Relaxed crystal structures

HfNb3Fe8 (P3m1), relaxed in r2SCAN:
{"group": "P3m1", "cell": {"a": 4.908, "c": 8.009}, "sites": [["Hf", "1b", "1/3", "2/3", 0.059], ["Nb", "1b", "1/3", "2/3", 0.4448], ["Nb", "1c", "2/3", "1/3", 0.5548], ["Nb", "1c", "2/3", "1/3", 0.9337], ["Fe", "1a", 0, 0, -0.0025], ["Fe", "1a", 0, 0, 0.4966], ["Fe", "3d", 0.8315, 0.1685, 0.2478], ["Fe", "3d", 0.1684, 0.8316, 0.7467]]}

YNb3Fe8 (P3m1), relaxed in r2SCAN:
{"group": "P3m1", "cell": {"a": 4.965, "c": 8.125}, "sites": [["Y", "1b", "1/3", "2/3", 0.061], ["Nb", "1b", "1/3", "2/3", 0.4505], ["Nb", "1c", "2/3", "1/3", 0.5545], ["Nb", "1c", "2/3", "1/3", 0.9248], ["Fe", "1a", 0, 0, -0.0026], ["Fe", "1a", 0, 0, 0.4969], ["Fe", "3d", 0.8321, 0.1679, 0.2534], ["Fe", "3d", 0.1675, 0.8325, 0.7421]]}

ScNb3Fe8 (P3m1), relaxed in r2SCAN:
{"group": "P3m1", "cell": {"a": 4.908, "c": 8.009}, "sites": [["Sc", "1b", "1/3", "2/3", 0.06], ["Nb", "1b", "1/3", "2/3", 0.4437], ["Nb", "1c", "2/3", "1/3", 0.555], ["Nb", "1c", "2/3", "1/3", 0.9346], ["Fe", "1a", 0, 0, -0.0022], ["Fe", "1a", 0, 0, 0.4969], ["Fe", "3d", 0.8319, 0.1681, 0.2485], ["Fe", "3d", 0.1683, 0.8317, 0.7459]]}

MgNb3Fe8 (P3m1), relaxed in r2SCAN:
{"group": "P3m1", "cell": {"a": 4.877, "c": 7.947}, "sites": [["Mg", "1b", "1/3", "2/3", 0.06], ["Nb", "1b", "1/3", "2/3", 0.437], ["Nb", "1c", "2/3", "1/3", 0.5546], ["Nb", "1c", "2/3", "1/3", 0.9375], ["Fe", "1a", 0, 0, -0.0019], ["Fe", "1a", 0, 0, 0.4969], ["Fe", "3d", 0.8324, 0.1676, 0.2476], ["Fe", "3d", 0.1688, 0.8312, 0.7456]]}

Nb3Fe8Zn (P3m1), relaxed in r2SCAN:
{"group": "P3m1", "cell": {"a": 4.808, "c": 7.916}, "sites": [["Zn", "1b", "1/3", "2/3", 0.06], ["Nb", "1b", "1/3", "2/3", 0.4305], ["Nb", "1c", "2/3", "1/3", 0.5559], ["Nb", "1c", "2/3", "1/3", 0.9402], ["Fe", "1a", 0, 0, -0.0033], ["Fe", "1a", 0, 0, 0.5008], ["Fe", "3d", 0.8321, 0.1679, 0.2455], ["Fe", "3d", 0.1696, 0.8304, 0.7507]]}

Nb3Fe8Zn (P3m1), relaxed in PBEsol:
{"group": "P3m1", "cell": {"a": 4.674, "c": 7.737}, "sites": [["Zn", "1b", "1/3", "2/3", 0.06], ["Nb", "1b", "1/3", "2/3", 0.4221], ["Nb", "1c", "2/3", "1/3", 0.5672], ["Nb", "1c", "2/3", "1/3", 0.9458], ["Fe", "1a", 0, 0, 0.0024], ["Fe", "1a", 0, 0, 0.5109], ["Fe", "3d", 0.8309, 0.1691, 0.25], ["Fe", "3d", 0.1705, 0.8295, 0.7525]]}

Nb3Fe8Zn (R3m), relaxed in r2SCAN:
{"group": "R3m", "cell": {"a": 4.829, "c": 23.844}, "sites": [["Zn", "3a", 0, 0, 0], ["Fe", "3a", 0, 0, 0.5004], ["Fe", "3a", 0, 0, 0.1874], ["Nb", "3a", 0, 0, 0.3102], ["Nb", "3a", 0, 0, 0.6881], ["Nb", "3a", 0, 0, 0.8146], ["Fe", "9b", 0.4998, 0.5002, 0.2481], ["Fe", "9b", 0.4998, 0.5002, 0.752]]}

ScNb3Fe8 (R3m), relaxed in r2SCAN:
{"group": "R3m", "cell": {"a": 4.896, "c": 24.045}, "sites": [["Sc", "3a", 0, 0, 0.1875], ["Fe", "3a", 0, 0, -0.0002], ["Fe", "3a", 0, 0, 0.4997], ["Nb", "3a", 0, 0, 0.3135], ["Nb", "3a", 0, 0, 0.6864], ["Nb", "3a", 0, 0, 0.8108], ["Fe", "9b", 0.4998, 0.5002, 0.2499], ["Fe", "9b", 0.5, 0.5, 0.7495]]}

ScNb3Fe8 (P-3m1), relaxed in r2SCAN:
{"group": "P-3m1", "cell": {"a": 4.91, "c": 16.008}, "sites": [["Sc", "2d", "1/3", "2/3", 0.0323], ["Nb", "2d", "1/3", "2/3", 0.2246], ["Nb", "2d", "1/3", "2/3", 0.7179], ["Nb", "2d", "1/3", "2/3", 0.5276], ["Fe", "1a", 0, 0, 0], ["Fe", "2c", 0, 0, 0.2523], ["Fe", "1b", 0, 0, 0.5], ["Fe", "6i", 0.8321, 0.1679, 0.1286], ["Fe", "6i", 0.1689, 0.8311, 0.3758]]}
